Relaxed surfaces of TaW7 (Im-3m)

Miller indices refer to the conventional cell with roughly a = 6.4 Å. A slab's termination, or an adsorbate's site, needn't be the most stable one. Unless it was free, the lattice is the bulk crystal's, which may come from another functional.

A (321) slab (7 Ta and 49 W atoms), relaxed in r2SCAN with the first 20 atoms held:
56
Lattice="5.5092 0 0 -1.8364 13.7423 0 0 0 26.8011" pbc="T T F"
W 1.836 0.982 11.7
W 4.591 0.982 11.7
W 0.918 7.853 11.7
Ta 3.673 7.853 11.7
W 1.836 5.399 12.55
W 4.591 5.399 12.55
W 0.918 12.27 12.55
W 3.673 12.27 12.55
Ta 0 2.945 13.401
W 2.755 2.945 13.401
W -0.918 9.816 13.401
W 1.836 9.816 13.401
W 0.918 0.491 14.251
W 3.673 0.491 14.251
W 0 7.362 14.251
W 2.755 7.362 14.251
W 0.918 4.908 15.101
W 3.673 4.908 15.101
Ta 0 11.779 15.101
W 2.755 11.779 15.101
W 2.723 13.178 7.62
W -0.078 13.169 7.654
Ta 1.731 3.914 8.393
W 0.852 10.767 8.383
W 3.608 10.792 8.395
W 4.497 3.893 8.495
W -0.012 1.468 9.132
W 2.732 1.456 9.127
W -0.927 8.357 9.178
W 1.82 8.354 9.219
W 0.003 5.923 9.971
W 2.755 5.93 9.966
W -0.924 12.748 10.015
Ta 1.832 12.758 10.018
W 0.936 3.442 10.845
W 3.681 3.443 10.841
W -0.019 10.29 10.847
W 2.738 10.292 10.846
W 1.86 2.461 15.955
W 4.608 2.461 15.957
W 0.901 9.309 15.957
W 3.655 9.318 15.957
W 0.001 0.012 16.793
W 2.766 0.017 16.794
W 4.578 6.84 16.836
Ta 1.823 6.834 16.867
W 0.018 4.398 17.573
W 2.778 4.378 17.582
W -0.881 11.292 17.685
W 1.864 11.296 17.654
W 0.093 8.885 18.32
W 2.863 8.93 18.34
W 0.96 1.958 18.405
Ta 3.725 1.994 18.499
W 0.084 13.324 19.144
W 2.837 13.27 19.152
